Relaxed structures from a DFT study of the hcp Ru(0001) / 7 C atoms per nm² / hcp Ru(0001) junction

They can include metastable forms and reference structures, such as a clean host or a free molecule. Learned potentials proposed many of the starting structures, and made any amorphous part.

The stack (C4Ru90), relaxed in r2SCAN under constraints:
94
Lattice="8.1127 0 0 -4.0563 7.0258 0 0 0 33" pbc="T T F"
Ru 0 1.561 6.5
Ru 2.704 1.561 6.5
Ru 5.408 1.561 6.5
Ru -1.352 3.903 6.5
Ru 1.352 3.903 6.5
Ru 4.056 3.903 6.5
Ru -2.704 6.245 6.5
Ru 0 6.245 6.5
Ru 2.704 6.245 6.5
Ru 0 0 8.631
Ru 2.704 0 8.631
Ru 5.408 0 8.631
Ru -1.352 2.342 8.631
Ru 1.352 2.342 8.631
Ru 4.056 2.342 8.631
Ru -2.704 4.684 8.631
Ru 0 4.684 8.631
Ru 2.704 4.684 8.631
Ru -0.001 1.565 10.747
Ru 2.706 1.562 10.74
Ru 5.407 1.564 10.739
Ru 4.055 3.902 10.74
Ru -2.702 6.245 10.747
Ru 2.702 6.244 10.747
Ru -1.352 3.902 10.753
Ru 1.353 3.906 10.752
Ru -0.003 6.247 10.752
Ru -0.001 0 12.886
Ru 2.705 0.007 12.923
Ru 5.406 0.002 12.854
Ru 1.354 2.343 12.854
Ru 4.056 2.343 12.921
Ru 6.755 2.339 12.922
Ru -0.001 4.684 12.913
Ru 2.709 4.681 12.922
Ru 5.408 4.681 12.855
Ru 2.771 1.546 15.042
Ru -0.028 1.599 15.014
Ru 5.387 1.628 15.041
Ru -1.289 3.863 15.037
Ru 4.008 3.854 15.042
Ru 1.355 3.979 15.036
Ru -0.067 6.21 15.037
Ru 2.686 6.204 15.015
Ru -2.66 6.251 15.014
C -0.001 0.002 16.269
C 5.335 0.002 16.269
C 1.388 2.407 16.268
C -2.668 4.623 16.269
Ru 1.397 0.779 17.523
Ru 3.989 0.82 17.5
Ru 6.742 0.826 17.523
Ru 5.411 3.051 17.501
Ru -0.048 3.175 17.496
Ru 2.768 3.167 17.5
Ru 1.331 5.401 17.496
Ru 4.029 5.431 17.523
Ru -1.285 5.484 17.495
Ru -1.348 2.349 19.615
Ru 4.055 2.346 19.624
Ru -0.001 4.687 19.617
Ru 2.698 4.691 19.615
Ru -1.352 7.023 19.615
Ru -0.001 0.004 19.651
Ru 5.405 0.002 19.683
Ru 1.351 2.349 19.682
Ru -2.702 4.687 19.683
Ru 1.354 0.785 21.79
Ru 4.053 0.784 21.785
Ru 6.758 0.786 21.79
Ru -0.002 3.128 21.798
Ru 2.704 3.128 21.785
Ru 5.409 3.124 21.785
Ru -1.351 5.468 21.798
Ru 1.35 5.466 21.798
Ru 4.055 5.465 21.79
Ru -0.001 0.005 23.906
Ru 2.703 0.005 23.906
Ru 5.407 0.005 23.906
Ru -1.353 2.346 23.906
Ru 1.351 2.346 23.906
Ru 4.055 2.346 23.906
Ru -2.705 4.688 23.906
Ru -0.001 4.688 23.906
Ru 2.703 4.688 23.906
Ru 1.351 0.785 26.037
Ru 4.055 0.785 26.037
Ru 6.76 0.785 26.037
Ru -0.001 3.127 26.037
Ru 2.703 3.127 26.037
Ru 5.407 3.127 26.037
Ru -1.353 5.469 26.037
Ru 1.351 5.469 26.037
Ru 4.055 5.469 26.037

The stack (C4Ru90), relaxed in r2SCAN under constraints:
94
Lattice="8.1127 0 0 -4.0563 7.0258 0 0 0 33" pbc="T T F"
Ru 0 1.561 6.5
Ru 2.704 1.561 6.5
Ru 5.408 1.561 6.5
Ru -1.352 3.903 6.5
Ru 1.352 3.903 6.5
Ru 4.056 3.903 6.5
Ru -2.704 6.245 6.5
Ru 0 6.245 6.5
Ru 2.704 6.245 6.5
Ru 0 0 8.631
Ru 2.704 0 8.631
Ru 5.408 0 8.631
Ru -1.352 2.342 8.631
Ru 1.352 2.342 8.631
Ru 4.056 2.342 8.631
Ru -2.704 4.684 8.631
Ru 0 4.684 8.631
Ru 2.704 4.684 8.631
Ru -0.001 1.563 10.732
Ru 2.706 1.563 10.739
Ru 1.354 3.905 10.744
Ru -2.704 6.245 10.738
Ru 2.704 6.244 10.744
Ru 5.408 1.566 10.757
Ru -1.356 3.902 10.757
Ru 4.056 3.904 10.752
Ru -0.004 6.248 10.76
Ru 2.695 0.006 12.916
Ru 5.407 0.003 12.868
Ru 8.11 0 12.871
Ru 1.352 2.344 12.871
Ru 6.757 2.343 12.919
Ru 4.055 2.35 12.9
Ru -0.004 4.683 12.869
Ru 2.71 4.681 12.915
Ru 5.401 4.682 12.9
Ru 2.771 1.55 15.023
Ru -0.019 1.574 15.005
Ru 5.392 1.66 15.049
Ru -1.445 3.868 15.049
Ru 1.394 3.923 15.008
Ru -2.66 6.195 15.023
Ru 2.709 6.2 15.009
Ru -0.055 6.277 15.012
Ru 4.077 3.893 15.119
C 5.378 0.059 16.266
C 1.421 2.346 16.264
C -0.066 4.682 16.267
C -4.024 6.969 16.265
Ru 5.39 3.135 17.412
Ru 1.409 0.752 17.519
Ru 4.015 0.833 17.508
Ru 6.758 0.828 17.522
Ru -0.04 3.105 17.523
Ru 2.8 3.16 17.482
Ru 4.075 5.369 17.482
Ru -1.417 5.479 17.508
Ru 1.373 5.454 17.526
Ru -1.355 2.347 19.616
Ru 4.066 2.347 19.631
Ru -2.701 4.678 19.631
Ru 2.71 4.685 19.612
Ru -1.34 7.022 19.615
Ru 0.003 -0.001 19.663
Ru 5.413 0.003 19.66
Ru 1.358 2.345 19.662
Ru 0.002 4.684 19.66
Ru 1.359 0.78 21.771
Ru 4.059 0.783 21.793
Ru 6.763 0.784 21.787
Ru 0.001 3.123 21.787
Ru 2.71 3.126 21.774
Ru 5.411 3.124 21.779
Ru -1.351 5.466 21.792
Ru 1.356 5.465 21.799
Ru 4.059 5.462 21.774
Ru 0.003 0.002 23.9
Ru 2.707 0.002 23.9
Ru 5.411 0.002 23.9
Ru -1.349 2.344 23.9
Ru 1.355 2.344 23.9
Ru 4.059 2.344 23.9
Ru -2.702 4.686 23.9
Ru 0.003 4.686 23.9
Ru 2.707 4.686 23.9
Ru 1.355 0.783 26.031
Ru 4.059 0.783 26.031
Ru 6.763 0.783 26.031
Ru 0.003 3.125 26.031
Ru 2.707 3.125 26.031
Ru 5.411 3.125 26.031
Ru -1.349 5.467 26.031
Ru 1.355 5.467 26.031
Ru 4.059 5.467 26.031

The stack (C4Ru90), relaxed in r2SCAN under constraints:
94
Lattice="8.1127 0 0 -4.0563 7.0258 0 0 0 33" pbc="T T F"
Ru 0 1.561 6.5
Ru 2.704 1.561 6.5
Ru 5.408 1.561 6.5
Ru -1.352 3.903 6.5
Ru 1.352 3.903 6.5
Ru 4.056 3.903 6.5
Ru -2.704 6.245 6.5
Ru 0 6.245 6.5
Ru 2.704 6.245 6.5
Ru 0 0 8.631
Ru 2.704 0 8.631
Ru 5.408 0 8.631
Ru -1.352 2.342 8.631
Ru 1.352 2.342 8.631
Ru 4.056 2.342 8.631
Ru -2.704 4.684 8.631
Ru 0 4.684 8.631
Ru 2.704 4.684 8.631
Ru -0.001 1.559 10.748
Ru -1.355 3.905 10.747
Ru 1.353 3.905 10.738
Ru 4.058 3.905 10.739
Ru -2.705 6.245 10.732
Ru 2.706 6.247 10.739
Ru 2.705 1.56 10.758
Ru 5.405 1.56 10.773
Ru -0.002 6.248 10.758
Ru -1.352 2.342 12.869
Ru 1.349 2.342 12.881
Ru 4.052 2.345 12.91
Ru -2.706 4.693 12.911
Ru -0.002 4.681 12.881
Ru 2.703 4.684 12.869
Ru -4.051 7.021 12.911
Ru -1.362 7.02 12.899
Ru 1.351 7.021 12.91
Ru -0.003 1.495 15.023
Ru 2.766 1.503 15.038
Ru 5.326 1.514 15.047
Ru -1.413 3.934 15.022
Ru 1.366 3.912 15.001
Ru 4.123 3.896 15.022
Ru -0.021 6.329 15.036
Ru 2.731 6.308 15.021
Ru -2.715 6.24 15.067
C 1.403 2.259 16.267
C 6.676 2.294 16.276
C 2.792 4.737 16.256
C -0.048 4.772 16.265
Ru 1.376 0.703 17.496
Ru 6.737 0.724 17.511
Ru 4.07 0.792 17.465
Ru -0.011 3.12 17.531
Ru 2.768 3.097 17.51
Ru 5.345 3.136 17.51
Ru -1.411 5.529 17.494
Ru 1.358 5.537 17.509
Ru 4.142 5.518 17.485
Ru 0.004 0.011 19.622
Ru 2.717 0.012 19.634
Ru 5.406 0.011 19.621
Ru 4.061 2.339 19.621
Ru -2.697 4.687 19.622
Ru -1.348 2.348 19.663
Ru 1.357 2.35 19.651
Ru 0.007 4.69 19.651
Ru 2.707 4.69 19.663
Ru 1.357 0.784 21.774
Ru 4.06 0.787 21.8
Ru 6.762 0.785 21.794
Ru 0.003 3.127 21.794
Ru 2.71 3.127 21.785
Ru 5.41 3.127 21.793
Ru -1.35 5.472 21.775
Ru 1.356 5.473 21.785
Ru 4.063 5.472 21.759
Ru 0.003 0.006 23.902
Ru 2.708 0.006 23.902
Ru 5.412 0.006 23.902
Ru -1.349 2.348 23.902
Ru 1.355 2.348 23.902
Ru 4.06 2.348 23.902
Ru -2.701 4.69 23.902
Ru 0.003 4.69 23.902
Ru 2.707 4.69 23.902
Ru 1.355 0.787 26.032
Ru 4.06 0.787 26.032
Ru 6.764 0.787 26.032
Ru 0.003 3.129 26.032
Ru 2.707 3.129 26.032
Ru 5.412 3.129 26.032
Ru -1.349 5.471 26.032
Ru 1.355 5.471 26.032
Ru 4.06 5.471 26.032

The stack (C4Ru90), relaxed in r2SCAN under constraints:
94
Lattice="8.1127 0 0 -4.0563 7.0258 0 0 0 33" pbc="T T F"
Ru 0 1.561 6.5
Ru 2.704 1.561 6.5
Ru 5.408 1.561 6.5
Ru -1.352 3.903 6.5
Ru 1.352 3.903 6.5
Ru 4.056 3.903 6.5
Ru -2.704 6.245 6.5
Ru 0 6.245 6.5
Ru 2.704 6.245 6.5
Ru 0 0 8.631
Ru 2.704 0 8.631
Ru 5.408 0 8.631
Ru -1.352 2.342 8.631
Ru 1.352 2.342 8.631
Ru 4.056 2.342 8.631
Ru -2.704 4.684 8.631
Ru 0 4.684 8.631
Ru 2.704 4.684 8.631
Ru 1.352 3.904 10.746
Ru -2.704 6.246 10.727
Ru -0.002 1.559 10.751
Ru 2.706 1.559 10.751
Ru 5.408 1.562 10.783
Ru -1.356 3.904 10.751
Ru 4.059 3.904 10.751
Ru -0.002 6.249 10.751
Ru 2.706 6.249 10.751
Ru -1.349 2.344 12.902
Ru 1.352 2.345 12.863
Ru 4.052 2.344 12.902
Ru -2.705 4.693 12.903
Ru 0.003 4.682 12.862
Ru 2.7 4.682 12.862
Ru -4.05 7.022 12.903
Ru -1.359 7.022 12.903
Ru 1.352 7.021 12.902
Ru -0.07 1.503 15.028
Ru 2.774 1.504 15.028
Ru -1.439 3.873 15.028
Ru 1.352 3.904 14.993
Ru 4.142 3.873 15.028
Ru -2.705 6.247 15.032
Ru -0.016 6.336 15.028
Ru 2.72 6.336 15.028
Ru 5.408 1.562 15.097
C 1.351 2.251 16.239
C -0.08 4.732 16.238
C 2.784 4.732 16.238
Ru 3.995 0.748 17.299
Ru 6.821 0.748 17.299
Ru 5.408 3.196 17.296
Ru 1.352 0.701 17.496
Ru -0.035 3.105 17.484
Ru 2.738 3.105 17.484
Ru -1.423 5.507 17.496
Ru 1.352 5.506 17.482
Ru 4.126 5.507 17.496
C 5.408 1.566 18.395
Ru 1.351 2.349 19.635
Ru -2.705 4.697 19.63
Ru 0.002 4.686 19.633
Ru 2.701 4.686 19.633
Ru -4.049 7.025 19.629
Ru -1.361 7.025 19.629
Ru -1.305 2.372 19.667
Ru 4.008 2.372 19.667
Ru 1.351 6.974 19.666
Ru 1.351 0.78 21.774
Ru 4.049 0.78 21.802
Ru 6.766 0.78 21.802
Ru 0.004 3.128 21.815
Ru 2.698 3.128 21.815
Ru 5.408 3.134 21.801
Ru -1.357 5.469 21.775
Ru 1.351 5.462 21.815
Ru 4.06 5.469 21.775
Ru -0.001 0.004 23.907
Ru 2.703 0.004 23.907
Ru 5.407 0.004 23.907
Ru -1.353 2.346 23.907
Ru 1.351 2.346 23.907
Ru 4.055 2.346 23.907
Ru -2.705 4.688 23.907
Ru -0.001 4.688 23.907
Ru 2.703 4.688 23.907
Ru 1.351 0.784 26.038
Ru 4.055 0.784 26.038
Ru 6.76 0.784 26.038
Ru -0.001 3.126 26.038
Ru 2.703 3.126 26.038
Ru 5.407 3.126 26.038
Ru -1.353 5.468 26.038
Ru 1.351 5.468 26.038
Ru 4.055 5.468 26.038

The stack (C4Ru90), relaxed in r2SCAN under constraints:
94
Lattice="8.1127 0 0 -4.0563 7.0258 0 0 0 33" pbc="T T F"
Ru 0 1.561 6.5
Ru 2.704 1.561 6.5
Ru 5.408 1.561 6.5
Ru -1.352 3.903 6.5
Ru 1.352 3.903 6.5
Ru 4.056 3.903 6.5
Ru -2.704 6.245 6.5
Ru 0 6.245 6.5
Ru 2.704 6.245 6.5
Ru 0 0 8.631
Ru 2.704 0 8.631
Ru 5.408 0 8.631
Ru -1.352 2.342 8.631
Ru 1.352 2.342 8.631
Ru 4.056 2.342 8.631
Ru -2.704 4.684 8.631
Ru 0 4.684 8.631
Ru 2.704 4.684 8.631
Ru -1.354 3.904 10.744
Ru 1.351 3.902 10.736
Ru -2.703 6.246 10.745
Ru -0.001 6.247 10.735
Ru 0.001 1.56 10.766
Ru 2.702 1.559 10.75
Ru 5.411 1.56 10.765
Ru 4.06 3.905 10.756
Ru 2.707 6.25 10.753
Ru 0.01 0.002 12.892
Ru -1.342 2.342 12.903
Ru 1.352 2.342 12.898
Ru 4.054 2.34 12.859
Ru -2.696 4.697 12.912
Ru 0.003 4.68 12.853
Ru 2.701 4.682 12.867
Ru -1.358 7.022 12.908
Ru 1.351 7.017 12.912
Ru 2.61 1.498 15.028
Ru 5.483 1.518 15.013
Ru -1.413 3.874 15.014
Ru 1.332 3.861 15.002
Ru 4.102 3.945 14.994
Ru -0.025 6.306 15.018
Ru 2.718 6.342 15.025
Ru 0.001 1.542 15.132
Ru -2.695 6.274 15.082
C 4.035 2.306 16.173
C -0.068 4.684 16.246
C 2.722 4.747 16.241
Ru 6.862 0.752 17.29
Ru 3.983 0.699 17.385
Ru 1.324 0.792 17.412
Ru 0.009 3.043 17.45
Ru 5.449 3.209 17.37
Ru 2.652 3.101 17.484
Ru -1.437 5.514 17.48
Ru 1.337 5.495 17.491
Ru 4.115 5.52 17.487
C 5.456 1.541 18.445
Ru 2.679 0.002 19.619
Ru 1.343 2.344 19.59
Ru -2.714 4.702 19.607
Ru -0.007 4.683 19.647
Ru 2.7 4.685 19.632
Ru -4.046 7.023 19.632
Ru -1.296 2.382 19.665
Ru 4.005 2.367 19.687
Ru 1.339 6.962 19.666
Ru 1.345 0.782 21.772
Ru 4.042 0.776 21.796
Ru 6.765 0.777 21.794
Ru 0.004 3.128 21.813
Ru 2.694 3.125 21.813
Ru 5.406 3.134 21.804
Ru -1.364 5.468 21.77
Ru 1.347 5.455 21.806
Ru 4.055 5.468 21.781
Ru 2.699 0.002 23.905
Ru 5.403 0.002 23.905
Ru 8.108 0.002 23.905
Ru 1.347 2.344 23.905
Ru 4.051 2.344 23.905
Ru 6.755 2.344 23.905
Ru -0.005 4.686 23.905
Ru 2.699 4.686 23.905
Ru 5.403 4.686 23.905
Ru 1.347 0.782 26.036
Ru 4.051 0.782 26.036
Ru 6.755 0.782 26.036
Ru -0.005 3.124 26.036
Ru 2.699 3.124 26.036
Ru 5.403 3.124 26.036
Ru -1.357 5.466 26.036
Ru 1.347 5.466 26.036
Ru 4.051 5.466 26.036

The stack (C4Ru90), relaxed in r2SCAN under constraints:
94
Lattice="8.1127 0 0 -4.0563 7.0258 0 0 0 33" pbc="T T F"
Ru 0 1.561 6.5
Ru 2.704 1.561 6.5
Ru 5.408 1.561 6.5
Ru -1.352 3.903 6.5
Ru 1.352 3.903 6.5
Ru 4.056 3.903 6.5
Ru -2.704 6.245 6.5
Ru 0 6.245 6.5
Ru 2.704 6.245 6.5
Ru 0 0 8.631
Ru 2.704 0 8.631
Ru 5.408 0 8.631
Ru -1.352 2.342 8.631
Ru 1.352 2.342 8.631
Ru 4.056 2.342 8.631
Ru -2.704 4.684 8.631
Ru 0 4.684 8.631
Ru 2.704 4.684 8.631
Ru 0.006 1.568 10.738
Ru 5.395 1.57 10.748
Ru -1.352 3.914 10.734
Ru 1.352 3.904 10.748
Ru -2.691 6.238 10.71
Ru -0.008 6.241 10.734
Ru 2.703 6.237 10.739
Ru 2.7 1.566 10.751
Ru 4.051 3.907 10.751
Ru -3.996 6.993 12.826
Ru -1.363 2.423 12.894
Ru 1.36 2.356 12.934
Ru 4.023 2.362 12.862
Ru -0.012 4.691 12.877
Ru 2.697 4.671 12.934
Ru 1.277 6.995 12.893
Ru 2.698 0.006 12.953
Ru 5.4 4.688 12.954
C 6.818 0.746 14.037
Ru 1.376 3.891 15.046
Ru 2.637 1.542 15.063
Ru 5.363 1.589 15.129
Ru -1.429 3.912 15.083
Ru 4.041 3.975 15.062
Ru -2.649 6.215 15.083
Ru -0.045 6.309 15.081
Ru 0.058 1.653 15.172
Ru 2.657 6.15 15.173
C -0.026 4.703 16.304
C 3.948 2.408 16.361
C -4.029 7.015 16.369
Ru 4.036 0.733 17.502
Ru 1.4 0.841 17.523
Ru 6.678 0.831 17.528
Ru -0.037 3.067 17.508
Ru 2.582 3.197 17.526
Ru 5.444 3.17 17.5
Ru 4.031 5.4 17.523
Ru -1.433 5.515 17.51
Ru 1.385 5.531 17.508
Ru 2.683 0.018 19.623
Ru 5.378 0.021 19.622
Ru 1.321 2.364 19.627
Ru 6.732 2.366 19.621
Ru 2.674 4.708 19.628
Ru 5.387 4.701 19.623
Ru 8.089 0.02 19.699
Ru 4.027 2.365 19.696
Ru -0.03 4.707 19.706
Ru 1.328 0.801 21.796
Ru 4.03 0.802 21.794
Ru 6.733 0.802 21.795
Ru -0.027 3.142 21.795
Ru 2.676 3.145 21.795
Ru 5.381 3.143 21.793
Ru -1.379 5.485 21.798
Ru 1.327 5.487 21.795
Ru 4.032 5.483 21.796
Ru 2.678 0.021 23.912
Ru 5.383 0.021 23.912
Ru 8.087 0.021 23.912
Ru 1.326 2.363 23.912
Ru 4.031 2.363 23.912
Ru 6.735 2.363 23.912
Ru -0.026 4.705 23.912
Ru 2.678 4.705 23.912
Ru 5.383 4.705 23.912
Ru 1.326 0.802 26.043
Ru 4.031 0.802 26.043
Ru 6.735 0.802 26.043
Ru -0.026 3.144 26.043
Ru 2.678 3.144 26.043
Ru 5.383 3.144 26.043
Ru -1.378 5.486 26.043
Ru 1.326 5.486 26.043
Ru 4.031 5.486 26.043

The stack (C4Ru90), relaxed in r2SCAN under constraints:
94
Lattice="8.1127 0 0 -4.0563 7.0258 0 0 0 33" pbc="T T F"
Ru 0 1.561 6.5
Ru 2.704 1.561 6.5
Ru 5.408 1.561 6.5
Ru -1.352 3.903 6.5
Ru 1.352 3.903 6.5
Ru 4.056 3.903 6.5
Ru -2.704 6.245 6.5
Ru 0 6.245 6.5
Ru 2.704 6.245 6.5
Ru 0 0 8.631
Ru 2.704 0 8.631
Ru 5.408 0 8.631
Ru -1.352 2.342 8.631
Ru 1.352 2.342 8.631
Ru 4.056 2.342 8.631
Ru -2.704 4.684 8.631
Ru 0 4.684 8.631
Ru 2.704 4.684 8.631
Ru -1.355 3.905 10.739
Ru 1.352 3.903 10.732
Ru 4.054 3.906 10.749
Ru -0.002 6.247 10.746
Ru 2.702 6.245 10.746
Ru 0 1.557 10.752
Ru 2.699 1.559 10.766
Ru 5.405 1.559 10.756
Ru -2.707 6.244 10.765
Ru -1.353 2.344 12.874
Ru 1.345 2.344 12.909
Ru 4.049 2.344 12.86
Ru -0.001 4.683 12.857
Ru 2.699 4.686 12.896
Ru 5.399 4.689 12.911
Ru -1.364 7.017 12.903
Ru 1.355 7.015 12.918
Ru 4.05 7.014 12.893
Ru 0.07 1.495 15.021
Ru 2.609 1.505 15.031
Ru 5.399 1.515 14.99
Ru 1.41 3.897 15.016
Ru -1.38 3.958 14.994
Ru 4.035 4.017 15.029
Ru 0.001 6.316 15.016
Ru -2.742 6.243 15.135
Ru 2.718 6.233 15.093
C -1.291 2.326 16.184
C 3.953 2.382 16.182
C 0.04 4.749 16.245
Ru 3.975 0.708 17.373
Ru 6.835 0.679 17.368
Ru 1.36 0.754 17.448
Ru 5.391 3.222 17.409
Ru 4.068 5.48 17.414
Ru 0.069 3.106 17.479
Ru 2.632 3.158 17.472
Ru -1.426 5.516 17.479
Ru 1.445 5.479 17.451
C 5.405 1.523 18.498
Ru 1.355 2.33 19.596
Ru -2.706 4.7 19.604
Ru 0.002 4.678 19.648
Ru 2.707 4.677 19.598
Ru -4.034 7.011 19.631
Ru -1.371 7.014 19.611
Ru -1.297 2.373 19.686
Ru 4.004 2.373 19.697
Ru 1.356 6.934 19.664
Ru 1.35 0.771 21.788
Ru 4.044 0.766 21.805
Ru 6.769 0.765 21.791
Ru 0.008 3.121 21.807
Ru 2.692 3.12 21.82
Ru 5.404 3.129 21.802
Ru 1.35 5.444 21.805
Ru -1.359 5.461 21.784
Ru 4.057 5.46 21.773
Ru 1.347 2.335 23.907
Ru 4.051 2.335 23.907
Ru 6.756 2.335 23.907
Ru -0.005 4.677 23.907
Ru 2.699 4.677 23.907
Ru 5.403 4.677 23.907
Ru -1.357 7.019 23.907
Ru 1.347 7.019 23.907
Ru 4.051 7.019 23.907
Ru 1.347 0.774 26.038
Ru 4.051 0.774 26.038
Ru 6.756 0.774 26.038
Ru -0.005 3.116 26.038
Ru 2.699 3.116 26.038
Ru 5.403 3.116 26.038
Ru -1.357 5.458 26.038
Ru 1.347 5.458 26.038
Ru 4.051 5.458 26.038

The stack (C4Ru90), relaxed in r2SCAN under constraints:
94
Lattice="8.1127 0 0 -4.0563 7.0258 0 0 0 33" pbc="T T F"
Ru 0 1.561 6.5
Ru 2.704 1.561 6.5
Ru 5.408 1.561 6.5
Ru -1.352 3.903 6.5
Ru 1.352 3.903 6.5
Ru 4.056 3.903 6.5
Ru -2.704 6.245 6.5
Ru 0 6.245 6.5
Ru 2.704 6.245 6.5
Ru 0 0 8.631
Ru 2.704 0 8.631
Ru 5.408 0 8.631
Ru -1.352 2.342 8.631
Ru 1.352 2.342 8.631
Ru 4.056 2.342 8.631
Ru -2.704 4.684 8.631
Ru 0 4.684 8.631
Ru 2.704 4.684 8.631
Ru 2.703 1.562 10.735
Ru 1.351 3.903 10.732
Ru -0.001 6.245 10.735
Ru 0.002 1.564 10.761
Ru 5.412 1.565 10.75
Ru -1.35 3.906 10.761
Ru 4.061 3.907 10.753
Ru -2.702 6.247 10.76
Ru 2.709 6.249 10.752
Ru 0.018 0.01 12.893
Ru 1.35 2.347 12.888
Ru 4.054 2.342 12.869
Ru -1.338 2.351 12.9
Ru -2.687 4.695 12.892
Ru 0.002 4.681 12.888
Ru 2.704 4.684 12.867
Ru -1.358 7.023 12.897
Ru 1.351 7.024 12.869
Ru 2.591 1.504 15.014
Ru 5.448 1.586 14.976
Ru 1.254 3.848 15.025
Ru 4.103 3.942 14.982
Ru -0.107 6.179 15.016
Ru 2.76 6.268 14.983
Ru 0.009 1.578 15.133
Ru -1.334 3.904 15.132
Ru -2.682 6.258 15.133
C 3.977 2.336 16.175
C 2.673 4.668 16.234
C 1.307 6.964 16.175
Ru 1.28 0.744 17.406
Ru 3.909 0.698 17.415
Ru 6.838 0.764 17.356
Ru -0.041 3.1 17.359
Ru 5.43 3.2 17.356
Ru -1.421 5.423 17.406
Ru 2.585 3.073 17.483
Ru 1.248 5.39 17.483
Ru 4.088 5.484 17.476
C 5.397 1.558 18.495
Ru 1.294 2.314 19.605
Ru -0.056 4.652 19.605
Ru 2.654 4.658 19.629
Ru 5.361 4.678 19.609
Ru -1.427 6.986 19.617
Ru 4.025 6.993 19.609
Ru 3.945 2.341 19.679
Ru -1.325 2.36 19.662
Ru 1.294 6.935 19.679
Ru 3.996 0.748 21.783
Ru 1.301 0.752 21.767
Ru 6.723 0.751 21.793
Ru -0.037 3.104 21.802
Ru 2.646 3.103 21.8
Ru 5.363 3.109 21.792
Ru -1.406 5.439 21.766
Ru 1.303 5.428 21.8
Ru 4.012 5.441 21.784
Ru 1.304 2.317 23.897
Ru 4.008 2.317 23.897
Ru 6.712 2.317 23.897
Ru -0.048 4.659 23.897
Ru 2.656 4.659 23.897
Ru 5.36 4.659 23.897
Ru -1.4 7.001 23.897
Ru 1.304 7.001 23.897
Ru 4.008 7.001 23.897
Ru 1.304 0.756 26.028
Ru 4.008 0.756 26.028
Ru 6.712 0.756 26.028
Ru -0.048 3.098 26.028
Ru 2.656 3.098 26.028
Ru 5.36 3.098 26.028
Ru -1.4 5.44 26.028
Ru 1.304 5.44 26.028
Ru 4.008 5.44 26.028

The stack (C4Ru90), relaxed in r2SCAN under constraints:
94
Lattice="8.1127 0 0 -4.0563 7.0258 0 0 0 33" pbc="T T F"
Ru 0 1.561 6.5
Ru 2.704 1.561 6.5
Ru 5.408 1.561 6.5
Ru -1.352 3.903 6.5
Ru 1.352 3.903 6.5
Ru 4.056 3.903 6.5
Ru -2.704 6.245 6.5
Ru 0 6.245 6.5
Ru 2.704 6.245 6.5
Ru 0 0 8.631
Ru 2.704 0 8.631
Ru 5.408 0 8.631
Ru -1.352 2.342 8.631
Ru 1.352 2.342 8.631
Ru 4.056 2.342 8.631
Ru -2.704 4.684 8.631
Ru 0 4.684 8.631
Ru 2.704 4.684 8.631
Ru -0.001 1.559 10.725
Ru 2.704 1.558 10.725
Ru 5.41 1.558 10.731
Ru -1.349 3.898 10.732
Ru 1.352 3.902 10.725
Ru 4.052 3.901 10.732
Ru -2.703 6.247 10.732
Ru 0 6.245 10.732
Ru 2.702 6.242 10.731
Ru 0.005 0.005 12.939
Ru 5.408 0 12.931
Ru 1.352 2.341 12.944
Ru 4.048 2.345 12.94
Ru -1.351 2.351 12.872
Ru -2.704 4.683 12.902
Ru 0.001 4.676 12.94
Ru 2.711 4.679 12.872
Ru -1.36 7.023 12.872
Ru 6.763 0.701 15.081
Ru 1.299 0.831 15.083
Ru 4.124 0.824 15.08
Ru 0.07 3.143 15.083
Ru 2.685 3.052 15.084
Ru 5.375 3.087 15.053
Ru -1.305 5.454 15.055
Ru 1.281 5.503 15.081
Ru 4.042 5.511 15.054
C 2.737 0.06 16.287
C -1.315 2.282 16.287
C 2.635 4.682 16.287
C 5.407 4.682 16.293
Ru 0.062 1.518 17.529
Ru 5.36 1.508 17.524
Ru 2.707 1.632 17.53
Ru 1.286 3.865 17.528
Ru 0.068 6.225 17.524
Ru 2.682 6.309 17.525
Ru -1.306 3.907 17.555
Ru 4.038 3.857 17.554
Ru -2.733 6.279 17.555
Ru 4.061 2.335 19.646
Ru 0.001 4.687 19.646
Ru 1.351 7.023 19.649
Ru 4.05 7.02 19.647
Ru 1.351 2.339 19.655
Ru 6.759 2.335 19.711
Ru 2.701 4.683 19.712
Ru 5.408 4.681 19.683
Ru -1.35 7.023 19.712
Ru 0 1.556 21.813
Ru 2.705 1.56 21.813
Ru 5.407 1.556 21.825
Ru -1.351 3.9 21.819
Ru 1.349 3.901 21.814
Ru 4.054 3.898 21.819
Ru -2.706 6.244 21.819
Ru 0.001 6.242 21.826
Ru 2.702 6.244 21.825
Ru 1.351 2.338 23.936
Ru 4.055 2.338 23.936
Ru 6.76 2.338 23.936
Ru -0.001 4.68 23.936
Ru 2.703 4.68 23.936
Ru 5.408 4.68 23.936
Ru -1.353 7.022 23.936
Ru 1.351 7.022 23.936
Ru 4.055 7.022 23.936
Ru -0.001 1.557 26.067
Ru 2.703 1.557 26.067
Ru 5.408 1.557 26.067
Ru -1.353 3.899 26.067
Ru 1.351 3.899 26.067
Ru 4.055 3.899 26.067
Ru -2.705 6.241 26.067
Ru -0.001 6.241 26.067
Ru 2.703 6.241 26.067
